Relaxed surfaces of NaBaSnTaO6 (P4/nmm)

Miller indices refer to the conventional cell with roughly a = 11.4 Å, c = 8.1 Å. A slab's termination, or an adsorbate's site, needn't be the most stable one. Unless it was free, the lattice is the bulk crystal's, which may come from another functional.

A (110) slab (16 Ba, 16 Na, 96 O, 16 Sn and 16 Ta atoms), relaxed in r2SCAN with the first 80 atoms held:
160
Lattice="8.0865 0 0 0 16.1703 0 0 0 30.0168" pbc="T T F"
Ta 0 0 11.973
Sn 4.043 0 11.973
O 6.102 0.03 11.973
O 8.079 1.984 11.973
O 4.054 2.06 11.973
Sn 0.026 4.043 11.973
O 2.044 4.043 11.973
Ta 3.948 4.043 11.973
O 6.03 4.043 11.973
O 4.054 6.025 11.973
O 8.079 6.101 11.973
Ta 0 8.085 11.973
O 1.985 8.115 11.973
Sn 4.043 8.085 11.973
O 6.102 8.055 11.973
O 0.008 10.069 11.973
O 4.033 10.146 11.973
O 2.057 12.128 11.973
Ta 4.139 12.128 11.973
O 6.043 12.128 11.973
Sn 8.06 12.128 11.973
O 4.033 14.11 11.973
O 0.008 14.187 11.973
O 1.985 16.14 11.973
O 0 0 13.957
O 4.043 0 14.031
Na 2.001 2.049 13.966
Ba 6.058 2.01 14.006
O 4.054 4.043 13.955
O 8.079 4.043 14.032
Na 2.001 6.036 13.966
Ba 6.058 6.075 14.006
O 0 8.085 13.957
O 4.043 8.085 14.031
Ba 2.028 10.095 14.006
Na 6.085 10.135 13.966
O 0.008 12.128 14.032
O 4.033 12.128 13.955
Na 6.085 14.121 13.966
Ba 2.028 14.161 14.006
Sn 0 0 16.015
O 2.059 0 16.015
Ta 4.043 0 16.015
O 6.028 0 16.015
O 4.043 1.985 16.015
O 0 2.059 16.015
Ta 0 4.043 16.015
O 1.985 4.043 16.046
Sn 4.043 4.043 16.015
O 6.102 4.043 15.985
O 0 6.027 16.015
O 4.043 6.1 16.015
Sn 0 8.085 16.015
O 2.059 8.085 16.015
Ta 4.043 8.085 16.015
O 6.028 8.085 16.015
O 0 10.144 16.015
O 4.043 10.07 16.015
Ta 0 12.128 16.015
O 1.985 12.128 15.985
Sn 4.043 12.128 16.015
O 6.102 12.128 16.046
O 0 14.112 16.015
O 4.043 14.186 16.015
O 4.043 0 18
Ba 2.028 2.01 18.025
O 0.008 4.043 17.999
Ba 2.028 6.075 18.025
O 4.043 8.085 18
Ba 6.058 10.095 18.025
O 8.079 12.128 17.999
Ba 6.058 14.161 18.025
O 0 0 18.074
Na 6.085 2.049 18.065
O 4.033 4.043 18.076
Na 6.085 6.036 18.065
O 0 8.085 18.074
Na 2.001 10.135 18.065
O 4.054 12.128 18.076
Na 2.001 14.121 18.065
O 1.982 4.043 7.72
O 6.104 12.128 7.72
O 5.985 0.02 7.839
O 4.055 1.97 7.841
O 8.077 2.103 7.846
O 8.077 5.982 7.846
O 4.055 6.115 7.841
O 2.101 8.106 7.839
O 5.985 8.065 7.839
O 4.031 10.055 7.841
O 0.01 10.188 7.846
O 0.01 14.067 7.846
O 4.031 14.2 7.841
O 2.101 16.15 7.839
Sn 0 0 7.887
O 6.121 4.043 7.916
Sn 0 8.085 7.887
O 1.966 12.128 7.916
Ta 4.043 0 8.023
Ta 0.084 4.043 8.022
Sn 4.015 4.043 7.953
Ta 4.043 8.085 8.023
Sn 4.071 12.128 7.953
Ta 8.002 12.128 8.022
O 0 0 9.935
O 4.043 0 9.886
Ba 6.076 2.019 9.902
O 0.072 4.043 9.883
Ba 6.076 6.066 9.902
O 0 8.085 9.935
O 4.043 8.085 9.886
Ba 2.011 10.104 9.902
O 8.014 12.128 9.883
Ba 2.011 14.151 9.902
O 4.033 4.043 9.956
O 4.053 12.128 9.956
Na 1.989 1.979 10.081
Na 1.989 6.106 10.081
Na 6.098 10.064 10.081
Na 6.098 14.191 10.081
O 2.066 4.043 19.936
O 6.021 12.128 19.936
O 1.987 0.041 20.045
O 0.003 1.987 20.049
O 4.042 2.058 20.044
O 4.042 6.027 20.044
O 0.003 6.098 20.049
O 1.987 8.044 20.045
O 6.1 8.126 20.045
O 4.044 10.143 20.044
O 8.083 10.072 20.049
O 4.044 14.112 20.044
O 8.083 14.183 20.049
O 6.1 16.129 20.045
Ta 0 0 20.137
Sn 4.043 0 20.108
Sn 0 4.043 20.139
Ta 0 8.085 20.137
Sn 4.043 8.085 20.108
Sn 0 12.128 20.139
Ta 4.099 4.043 20.153
O 6.047 4.043 20.185
O 2.04 12.128 20.185
Ta 3.988 12.128 20.153
Na 6.055 1.941 21.608
Na 6.055 6.144 21.608
Na 2.032 10.026 21.608
Na 2.032 14.229 21.608
O 0 0 22.023
O 3.831 4.043 22.017
O 0 8.085 22.023
O 4.256 12.128 22.017
O 4.043 0 22.116
O 0.305 4.043 22.13
O 4.043 8.085 22.116
O 7.782 12.128 22.13
Ba 2.049 1.965 22.159
Ba 2.049 6.12 22.159
Ba 6.037 10.05 22.159
Ba 6.037 14.205 22.159

A (100) slab (8 Ba, 8 Na, 48 O, 8 Sn and 8 Ta atoms), relaxed in r2SCAN with the first 28 atoms held:
80
Lattice="8.0865 0 0 0 11.4342 0 0 0 27.2342" pbc="T T F"
O 4.043 1.403 12.162
O 0 1.456 12.214
O 4.054 4.315 12.16
O 8.079 4.261 12.214
O 4.054 7.119 12.16
O 8.079 7.173 12.214
O 0 9.978 12.214
O 4.043 10.031 12.162
Ba 2.028 0 13.601
O 1.985 2.837 13.639
Ta 0 2.859 13.617
Sn 4.043 2.859 13.617
O 6.102 2.88 13.596
Na 2.001 5.717 13.577
Ba 6.058 5.717 13.633
Ta 0 8.576 13.617
O 1.985 8.597 13.639
Sn 4.043 8.576 13.617
O 6.102 8.554 13.596
Na 6.085 0 13.657
O 0.008 1.456 15.02
O 0 4.261 15.02
O 0 7.173 15.02
O 0.008 9.978 15.02
O 4.033 1.402 15.074
O 4.043 4.314 15.072
O 4.043 7.12 15.072
O 4.033 10.033 15.074
O 1.939 9.036 6.973
O 2.03 2.625 7.123
Ba 1.193 11.363 7.134
Na 1.953 5.732 8.074
Sn 2.01 8.661 8.845
Ta 2.037 2.769 8.896
O 0.616 1.462 9.293
O 0.419 10.015 9.277
O 3.449 1.506 9.446
O 0.685 4.166 9.407
O 3.43 7.142 9.408
O 0.563 7.229 9.365
O 3.55 9.955 9.432
O 3.395 4.238 9.45
Ba 6.121 8.603 10.428
O 6.015 0.03 10.464
O 6.023 5.706 10.516
Ba 5.994 2.83 10.568
Sn 0.056 0.002 10.72
Sn 0.098 5.714 10.701
Ta 3.863 5.737 10.731
Ta 3.868 11.396 10.728
O 2.038 11.401 11.094
O 2.049 5.731 11.275
Na 2.028 3.391 11.527
Na 2.022 8.099 11.498
Na 6.064 2.382 15.736
Na 6.059 9.108 15.707
O 6.037 0.014 15.959
O 6.048 5.684 16.14
Ta 4.224 0.02 16.503
Ta 4.219 5.679 16.506
Sn 8.03 5.719 16.514
Sn 7.988 11.432 16.533
Ba 2.093 8.547 16.666
O 2.063 11.423 16.719
Ba 1.966 2.886 16.807
O 2.071 5.747 16.77
O 4.657 1.425 17.826
O 4.536 4.238 17.802
O 4.637 7.223 17.788
O 7.402 9.883 17.827
O 4.692 9.955 17.784
O 7.524 1.512 17.869
O 7.47 7.179 17.941
O 7.667 4.298 17.957
Ta 6.049 8.486 18.338
Sn 6.077 2.943 18.389
Na 6.133 0.015 19.16
Ba 6.894 5.646 20.101
O 6.057 8.342 20.111
O 6.148 3.319 20.261

A (110) slab (16 Ba, 16 Na, 96 O, 16 Sn and 16 Ta atoms), relaxed in r2SCAN with the first 80 atoms held:
160
Lattice="8.0865 0 0 0 16.1703 0 0 0 29.9882" pbc="T T F"
Sn 0 0 11.943
O 2.059 0 11.943
Ta 4.043 0 11.943
O 6.028 0 11.943
O 4.043 1.985 11.943
O 0 2.059 11.943
Ta 0 4.043 11.943
O 1.985 4.043 11.912
Sn 4.043 4.043 11.943
O 0 6.027 11.943
O 4.043 6.1 11.943
Sn 0 8.085 11.943
O 2.059 8.085 11.943
Ta 4.043 8.085 11.943
O 6.028 8.085 11.943
O 0 10.144 11.943
O 4.043 10.07 11.943
Ta 0 12.128 11.943
Sn 4.043 12.128 11.943
O 6.102 12.128 11.912
O 0 14.112 11.943
O 4.043 14.186 11.943
O 6.102 4.043 11.973
O 1.985 12.128 11.973
O 4.043 0 13.927
O 8.079 4.043 13.926
O 4.043 8.085 13.927
O 0.008 12.128 13.926
O 0 0 14.001
Na 2.001 2.049 13.992
Ba 6.058 2.01 13.952
O 4.054 4.043 14.003
Na 2.001 6.036 13.992
Ba 6.058 6.075 13.952
O 0 8.085 14.001
Ba 2.028 10.095 13.952
Na 6.085 10.135 13.992
O 4.033 12.128 14.003
Na 6.085 14.121 13.992
Ba 2.028 14.161 13.952
Ta 0 0 15.985
Sn 4.043 0 15.985
O 6.102 0.03 15.985
O 8.079 1.984 15.985
O 4.054 2.06 15.985
Sn 0.026 4.043 15.985
O 2.044 4.043 15.985
Ta 3.948 4.043 15.985
O 6.03 4.043 15.985
O 4.054 6.025 15.985
O 8.079 6.101 15.985
Ta 0 8.085 15.985
O 1.985 8.115 15.985
Sn 4.043 8.085 15.985
O 6.102 8.055 15.985
O 0.008 10.069 15.985
O 4.033 10.146 15.985
O 2.057 12.128 15.985
Ta 4.139 12.128 15.985
O 6.043 12.128 15.985
Sn 8.06 12.128 15.985
O 4.033 14.11 15.985
O 0.008 14.187 15.985
O 1.985 16.14 15.985
O 0 0 17.969
O 4.043 0 18.043
Na 2.001 2.049 17.978
Ba 6.058 2.01 18.018
O 4.054 4.043 17.967
O 8.079 4.043 18.044
Na 2.001 6.036 17.978
Ba 6.058 6.075 18.018
O 0 8.085 17.969
O 4.043 8.085 18.043
Ba 2.028 10.095 18.018
Na 6.085 10.135 17.978
O 0.008 12.128 18.044
O 4.033 12.128 17.967
Na 6.085 14.121 17.978
Ba 2.028 14.161 18.018
O 6.028 4.043 7.716
O 2.058 12.128 7.716
O 1.941 0.023 7.802
O 0.009 1.971 7.814
O 4.036 2.103 7.816
O 4.036 5.982 7.816
O 0.009 6.114 7.814
O 1.941 8.062 7.802
O 6.146 8.108 7.802
O 8.078 10.056 7.814
O 4.05 10.189 7.816
O 4.05 14.067 7.816
O 8.078 14.199 7.814
O 6.146 16.148 7.802
Sn 4.043 0 7.856
O 2.081 4.043 7.887
Sn 8.067 4.043 7.923
Sn 4.043 8.085 7.856
Sn 0.019 12.128 7.923
O 6.005 12.128 7.887
Ta 0 0 7.991
Ta 4.122 4.043 7.996
Ta 0 8.085 7.991
Ta 3.964 12.128 7.996
O 0 0 9.854
O 4.043 0 9.902
Ba 2.039 2.001 9.887
O 4.107 4.043 9.857
O 8.077 4.043 9.925
Ba 2.039 6.084 9.887
O 0 8.085 9.854
O 4.043 8.085 9.902
Ba 6.047 10.086 9.887
O 0.009 12.128 9.925
O 3.979 12.128 9.857
Ba 6.047 14.169 9.887
Na 6.058 2.033 9.993
Na 6.058 6.052 9.993
Na 2.028 10.118 9.993
Na 2.028 14.138 9.993
O 1.978 4.043 19.913
O 6.109 12.128 19.913
O 2.057 0.02 20.012
O 4.064 1.986 20.03
O 8.057 2.056 20.025
O 8.057 6.029 20.025
O 4.064 6.099 20.03
O 2.057 8.065 20.012
O 6.03 8.105 20.012
O 0.029 10.141 20.025
O 4.023 10.071 20.03
O 0.029 14.114 20.025
O 4.023 14.184 20.03
O 6.03 16.151 20.012
Sn 0 0 20.084
Ta 4.043 0 20.111
Ta 0.033 4.043 20.115
Sn 4.012 4.043 20.099
O 6.089 4.043 20.073
Sn 0 8.085 20.084
Ta 4.043 8.085 20.111
O 1.997 12.128 20.073
Sn 4.074 12.128 20.099
Ta 8.053 12.128 20.115
Na 6.084 2.002 21.637
Na 6.084 6.083 21.637
Na 2.002 10.087 21.637
Na 2.002 14.168 21.637
O 4.043 0 21.998
O 0.198 4.043 21.993
O 4.043 8.085 21.998
O 7.889 12.128 21.993
O 0 0 22.093
Ba 2.004 1.951 22.109
O 3.758 4.043 22.095
Ba 2.004 6.134 22.109
O 0 8.085 22.093
Ba 6.083 10.036 22.109
O 4.328 12.128 22.095
Ba 6.083 14.22 22.109

A (001) slab (16 Ba, 16 Na, 96 O, 16 Sn and 16 Ta atoms), relaxed in r2SCAN with the first 80 atoms held:
160
Lattice="11.4342 0 0 0 11.4342 0 0 0 30.0143" pbc="T T F"
O 0 0 11.943
O 0 5.717 11.945
O 5.717 5.717 11.943
Na 2.898 0 12.001
O 5.717 0 11.958
Na 8.536 0 12.001
Ba 0 2.842 11.974
Na 5.717 2.819 12.001
O 2.837 2.88 12.017
O 8.597 2.88 12.017
Ba 2.875 5.717 11.974
Ba 8.559 5.717 11.974
Ba 0 8.592 11.974
O 2.837 8.554 12.017
Na 5.717 8.615 12.001
O 8.597 8.554 12.017
Sn 0 0 14.002
Sn 5.717 0 13.975
O 1.456 1.456 14.002
O 4.261 1.456 14.009
O 7.173 1.456 14.009
O 9.978 1.456 14.002
Ta 2.859 2.859 14.002
Ta 8.576 2.859 14.002
O 1.456 4.261 13.994
O 4.261 4.261 14.002
O 7.173 4.261 14.002
O 9.978 4.261 13.994
Sn 0 5.717 14.028
Sn 5.717 5.717 14.002
O 1.456 7.173 13.994
O 4.261 7.173 14.002
O 7.173 7.173 14.002
O 9.978 7.173 13.994
Ta 2.859 8.576 14.002
Ta 8.576 8.576 14.002
O 1.456 9.978 14.002
O 4.261 9.978 14.009
O 7.173 9.978 14.009
O 9.978 9.978 14.002
Ba 2.842 0 16.03
Ba 8.592 0 16.03
O 2.88 2.837 15.986
O 8.554 2.837 15.986
Na 0 2.898 16.003
Ba 5.717 2.875 16.03
O 0 5.717 16.046
Na 2.819 5.717 16.003
Na 8.615 5.717 16.003
Na 0 8.536 16.003
O 2.88 8.597 15.986
Ba 5.717 8.559 16.03
O 8.554 8.597 15.986
O 0 0 16.061
O 5.717 0 16.058
O 5.717 5.717 16.061
Ta 0 5.717 17.949
Ta 0 0 18.045
O 1.403 1.403 18.045
O 4.315 1.402 18.034
O 7.119 1.402 18.034
O 10.031 1.403 18.045
Sn 2.859 2.859 18.045
Sn 8.576 2.859 18.045
O 4.314 4.314 18.045
O 7.12 4.314 18.045
Ta 5.717 5.717 18.045
O 4.314 7.12 18.045
O 7.12 7.12 18.045
Sn 2.859 8.576 18.045
Sn 8.576 8.576 18.045
O 1.403 10.031 18.045
O 4.315 10.033 18.034
O 7.119 10.033 18.034
O 10.031 10.031 18.045
Ta 5.717 0 18.141
O 1.402 4.315 18.056
O 10.033 4.315 18.056
O 1.402 7.119 18.056
O 10.033 7.119 18.056
Ba 2.813 0 7.921
Ba 8.621 0 7.921
O 2.994 2.723 7.892
O 8.44 2.723 7.892
Ba 5.717 2.904 7.921
O 0 5.717 7.939
Ba 5.717 8.53 7.921
O 2.994 8.712 7.892
O 8.44 8.712 7.892
O 0 0 7.991
O 5.717 0 8.008
O 5.717 5.717 7.991
Na 0 2.91 8.274
Na 2.807 5.717 8.274
Na 8.627 5.717 8.274
Na 0 8.524 8.274
Ta 0 5.717 9.752
Ta 0 0 9.878
Sn 2.875 2.842 9.898
Sn 8.559 2.842 9.898
Ta 5.717 5.717 9.878
Sn 2.875 8.592 9.898
Sn 8.559 8.592 9.898
Ta 5.717 0 9.982
O 1.403 1.406 9.968
O 4.319 1.398 9.991
O 7.115 1.398 9.991
O 10.031 1.406 9.968
O 1.411 4.306 9.954
O 4.311 4.314 9.968
O 7.123 4.314 9.968
O 10.023 4.306 9.954
O 1.411 7.128 9.954
O 4.311 7.12 9.968
O 7.123 7.12 9.968
O 10.023 7.128 9.954
O 1.403 10.028 9.968
O 4.319 10.036 9.991
O 7.115 10.036 9.991
O 10.031 10.028 9.968
Na 2.848 0 19.955
Na 8.586 0 19.955
Na 5.717 2.869 19.955
Na 5.717 8.565 19.955
O 0 0 20.07
O 5.717 0 20.086
O 2.907 2.81 20.128
O 8.527 2.81 20.128
Ba 0 2.852 20.115
O 0 5.717 20.09
Ba 2.865 5.717 20.115
O 5.717 5.717 20.07
Ba 8.569 5.717 20.115
Ba 0 8.582 20.115
O 2.907 8.624 20.128
O 8.527 8.624 20.128
Ta 2.926 2.791 21.99
Ta 8.508 2.791 21.99
Ta 2.926 8.643 21.99
Ta 8.508 8.643 21.99
Sn 0 0 22.092
Sn 5.717 0 22.076
O 1.507 4.21 22.111
O 9.927 4.21 22.111
Sn 5.717 5.717 22.092
O 1.507 7.224 22.111
O 9.927 7.224 22.111
O 1.477 1.474 22.168
O 9.957 1.474 22.168
O 4.243 4.24 22.168
O 7.191 4.24 22.168
Sn 0 5.717 22.152
O 4.243 7.194 22.168
O 7.191 7.194 22.168
O 1.477 9.961 22.168
O 9.957 9.961 22.168
O 4.269 1.448 22.265
O 7.165 1.448 22.265
O 4.269 9.986 22.265
O 7.165 9.986 22.265

A (001) slab (16 Ba, 16 Na, 96 O, 16 Sn and 16 Ta atoms), relaxed in r2SCAN with the first 80 atoms held:
160
Lattice="11.4342 0 0 0 11.4342 0 0 0 30.0143" pbc="T T F"
O 0 0 11.943
O 0 5.717 11.945
O 5.717 5.717 11.943
Na 2.898 0 12.001
O 5.717 0 11.958
Na 8.536 0 12.001
Ba 0 2.842 11.974
Na 5.717 2.819 12.001
O 2.837 2.88 12.017
O 8.597 2.88 12.017
Ba 2.875 5.717 11.974
Ba 8.559 5.717 11.974
Ba 0 8.592 11.974
O 2.837 8.554 12.017
Na 5.717 8.615 12.001
O 8.597 8.554 12.017
Sn 0 0 14.002
Sn 5.717 0 13.975
O 1.456 1.456 14.002
O 4.261 1.456 14.009
O 7.173 1.456 14.009
O 9.978 1.456 14.002
Ta 2.859 2.859 14.002
Ta 8.576 2.859 14.002
O 1.456 4.261 13.994
O 4.261 4.261 14.002
O 7.173 4.261 14.002
O 9.978 4.261 13.994
Sn 0 5.717 14.028
Sn 5.717 5.717 14.002
O 1.456 7.173 13.994
O 4.261 7.173 14.002
O 7.173 7.173 14.002
O 9.978 7.173 13.994
Ta 2.859 8.576 14.002
Ta 8.576 8.576 14.002
O 1.456 9.978 14.002
O 4.261 9.978 14.009
O 7.173 9.978 14.009
O 9.978 9.978 14.002
Ba 2.842 0 16.03
Ba 8.592 0 16.03
O 2.88 2.837 15.986
O 8.554 2.837 15.986
Na 0 2.898 16.003
Ba 5.717 2.875 16.03
O 0 5.717 16.046
Na 2.819 5.717 16.003
Na 8.615 5.717 16.003
Na 0 8.536 16.003
O 2.88 8.597 15.986
Ba 5.717 8.559 16.03
O 8.554 8.597 15.986
O 0 0 16.061
O 5.717 0 16.058
O 5.717 5.717 16.061
Ta 0 5.717 17.949
Ta 0 0 18.045
O 1.403 1.403 18.045
O 4.315 1.402 18.034
O 7.119 1.402 18.034
O 10.031 1.403 18.045
Sn 2.859 2.859 18.045
Sn 8.576 2.859 18.045
O 4.314 4.314 18.045
O 7.12 4.314 18.045
Ta 5.717 5.717 18.045
O 4.314 7.12 18.045
O 7.12 7.12 18.045
Sn 2.859 8.576 18.045
Sn 8.576 8.576 18.045
O 1.403 10.031 18.045
O 4.315 10.033 18.034
O 7.119 10.033 18.034
O 10.031 10.031 18.045
Ta 5.717 0 18.141
O 1.402 4.315 18.056
O 10.033 4.315 18.056
O 1.402 7.119 18.056
O 10.033 7.119 18.056
Ba 2.81 0 7.924
Ba 8.624 0 7.924
O 2.997 2.72 7.9
O 8.437 2.72 7.9
Ba 5.717 2.907 7.924
O 0 5.717 7.938
Ba 5.717 8.527 7.924
O 2.997 8.714 7.9
O 8.437 8.714 7.9
O 0 0 7.993
O 5.717 0 8.01
O 5.717 5.717 7.993
Na 0 2.907 8.285
Na 2.81 5.717 8.285
Na 8.624 5.717 8.285
Na 0 8.527 8.285
Ta 0 5.717 9.751
Ta 0 0 9.883
Sn 2.875 2.842 9.91
Sn 8.559 2.842 9.91
O 1.411 4.306 9.947
O 10.023 4.306 9.947
Ta 5.717 5.717 9.883
O 1.411 7.128 9.947
O 10.023 7.128 9.947
Sn 2.875 8.592 9.91
Sn 8.559 8.592 9.91
Ta 5.717 0 9.985
O 1.404 1.405 9.964
O 4.32 1.397 9.99
O 7.115 1.397 9.99
O 10.03 1.405 9.964
O 4.312 4.313 9.964
O 7.122 4.313 9.964
O 4.312 7.121 9.964
O 7.122 7.121 9.964
O 1.404 10.029 9.964
O 4.32 10.037 9.99
O 7.115 10.037 9.99
O 10.03 10.029 9.964
Na 2.855 0 19.934
Na 8.579 0 19.934
Na 5.717 2.862 19.934
Na 5.717 8.572 19.934
O 0 0 20.045
O 5.717 5.717 20.045
O 5.717 0 20.088
O 2.95 2.767 20.119
O 8.484 2.767 20.119
Ba 0 2.885 20.148
O 0 5.717 20.127
Ba 2.832 5.717 20.148
Ba 8.602 5.717 20.148
Ba 0 8.55 20.148
O 2.95 8.667 20.119
O 8.484 8.667 20.119
Sn 0 0 22.044
Ta 2.944 2.773 21.983
Ta 8.49 2.773 21.983
Sn 5.717 5.717 22.044
Ta 2.944 8.661 21.983
Ta 8.49 8.661 21.983
Sn 5.717 0 22.092
O 1.565 4.152 22.08
O 9.869 4.152 22.08
O 1.565 7.282 22.08
O 9.869 7.282 22.08
O 1.472 1.444 22.151
O 9.962 1.444 22.151
O 4.273 4.245 22.151
O 7.161 4.245 22.151
O 4.273 7.189 22.151
O 7.161 7.189 22.151
O 1.472 9.99 22.151
O 9.962 9.99 22.151
O 4.285 1.432 22.313
O 7.149 1.432 22.313
Sn 0 5.717 22.315
O 4.285 10.002 22.313
O 7.149 10.002 22.313

A (210) slab (16 Ba, 16 Na, 96 O, 16 Sn and 16 Ta atoms), relaxed in r2SCAN with the first 72 atoms held:
160
Lattice="8.0865 0 0 0 25.5675 0 0 0 26.027" pbc="T T F"
Sn 0 5.114 11.108
O 2.059 5.114 11.108
Ta 4.043 5.114 11.108
O 6.028 5.114 11.108
Na 2.001 11.488 11.072
Ba 6.058 11.513 11.122
O 2.057 17.897 11.108
Ta 4.139 17.897 11.108
O 6.043 17.897 11.108
Sn 8.06 17.897 11.108
Na 2.001 24.307 11.143
Ba 6.058 24.282 11.093
O 8.079 0.651 11.711
O 4.043 6.996 11.735
O 0 13.435 11.712
O 4.033 19.778 11.735
O 4.054 0.627 11.784
O 0 7.066 11.759
O 4.043 13.411 11.782
O 0.008 19.85 11.759
Na 2.001 2.521 12.404
Ba 6.058 2.571 12.379
Ta 0 8.949 12.386
O 1.985 8.939 12.415
Sn 4.043 8.949 12.386
O 6.102 8.958 12.357
Ba 2.028 15.326 12.393
Na 6.085 15.376 12.368
Ta 0 21.732 12.386
O 1.985 21.704 12.377
Sn 4.043 21.732 12.386
O 6.102 21.761 12.396
O 4.043 4.486 12.991
O 0 10.831 13.014
O 4.043 10.901 13.037
O 4.033 17.27 12.988
O 8.079 23.614 13.013
O 4.054 23.687 13.038
O 0 4.463 13.061
O 0.008 17.246 13.061
Ba 2.028 6.385 13.65
Na 6.085 19.158 13.629
Sn 0.026 0 13.665
O 2.044 0 13.665
Ta 3.948 0 13.665
O 6.03 0 13.665
Na 6.085 6.41 13.7
Sn 0 12.784 13.665
O 2.059 12.784 13.665
Ta 4.043 12.784 13.665
O 6.028 12.784 13.665
Ba 2.028 19.183 13.679
O 4.054 1.88 14.291
O 8.079 1.953 14.316
O 0.008 8.321 14.268
O 4.033 8.297 14.341
O 0 14.737 14.316
O 4.043 14.667 14.292
O 0 21.105 14.268
O 4.043 21.082 14.338
Ta 0 3.835 14.943
Sn 4.043 3.835 14.943
O 6.102 3.806 14.933
Ba 2.028 10.242 14.936
Ta 0 16.619 14.943
O 1.985 16.628 14.914
Sn 4.043 16.619 14.943
Na 2.001 23.046 14.925
O 1.985 3.864 14.952
Na 6.085 10.191 14.961
O 6.102 16.609 14.972
Ba 6.058 22.996 14.95
O 4.304 8.818 7.575
O 8.078 21.332 7.861
O 4.029 21.382 7.902
O 8.018 2.306 8.101
O 8.002 15.069 8.093
O 1.921 10.05 8.233
Ba 1.881 4.056 8.535
Ba 1.95 16.733 8.501
Na 6.07 20.251 8.511
O 2.068 23.206 8.495
Ta 3.813 10.186 8.599
O 6.246 10.183 8.572
Sn 8.079 23.099 8.631
O 5.981 23.192 8.563
Sn 0.058 10.453 8.739
Ta 4.005 23.024 8.693
Na 6.29 3.742 8.989
O 3.999 12.115 9.011
Na 6.282 16.711 8.978
O 4.069 25.044 8.999
O 0.063 18.32 9.141
O 8.059 25.026 9.119
O 8.077 5.705 9.177
O 3.997 5.737 9.29
O 0.256 12.268 9.304
O 3.96 18.392 9.257
Ba 5.975 7.42 9.417
Ba 1.941 20.355 9.504
Ta 0.024 1.335 9.65
O 2.025 1.44 9.683
Ta 8.035 14.185 9.681
O 2.061 14.301 9.704
O 6.059 13.962 9.764
Sn 4.015 1.244 9.886
O 6.06 1.36 9.857
Sn 4.042 13.991 9.871
Na 2.006 7.392 10.117
O 4.056 3.223 10.314
O 3.938 9.551 10.354
O 4.123 15.953 10.366
O 0.137 9.547 10.498
O 3.94 22.548 10.497
O 0.031 3.127 10.609
O 0.061 22.491 10.573
O 8.049 15.882 10.652
O 4.011 5.804 15.438
O 4.076 18.624 15.5
O 4.075 12.145 15.574
O 0.068 24.887 15.644
O 4.059 24.991 15.614
O 0.012 5.729 15.746
O 8.041 12.084 15.655
O 8.048 18.531 15.722
Na 2.086 1.569 15.86
Sn 8.069 20.491 16.139
Sn 8.056 7.735 16.178
O 6.073 7.539 16.292
O 1.989 7.585 16.278
O 1.971 20.353 16.297
Ta 4.102 7.529 16.37
Ba 6.119 14.21 16.399
Ta 3.98 20.436 16.383
O 6.072 20.472 16.368
Ba 6.053 1.502 16.496
Na 1.904 14.758 16.693
O 3.889 22.378 16.745
O 0.018 3.188 16.76
O 4.031 9.442 16.841
O 8.033 16.053 16.777
O 4.051 3.237 16.868
O 4.069 16.057 16.891
Na 5.899 5.145 17.001
O 8.04 9.593 17.037
O 8.067 22.362 17.039
Na 2.272 17.93 17.092
Sn 4.092 11.275 17.348
Ta 0.099 11.567 17.435
Ta 0.268 24.201 17.365
Ba 2.156 4.863 17.53
Ba 5.914 17.84 17.474
O 2.093 11.488 17.603
Sn 4 24.217 17.587
O 5.957 11.684 17.759
O 1.989 24.665 17.862
O 4.033 6.645 17.964
O 4.02 19.571 17.991
O 7.071 25.08 18.246
O 8.066 13.141 18.274
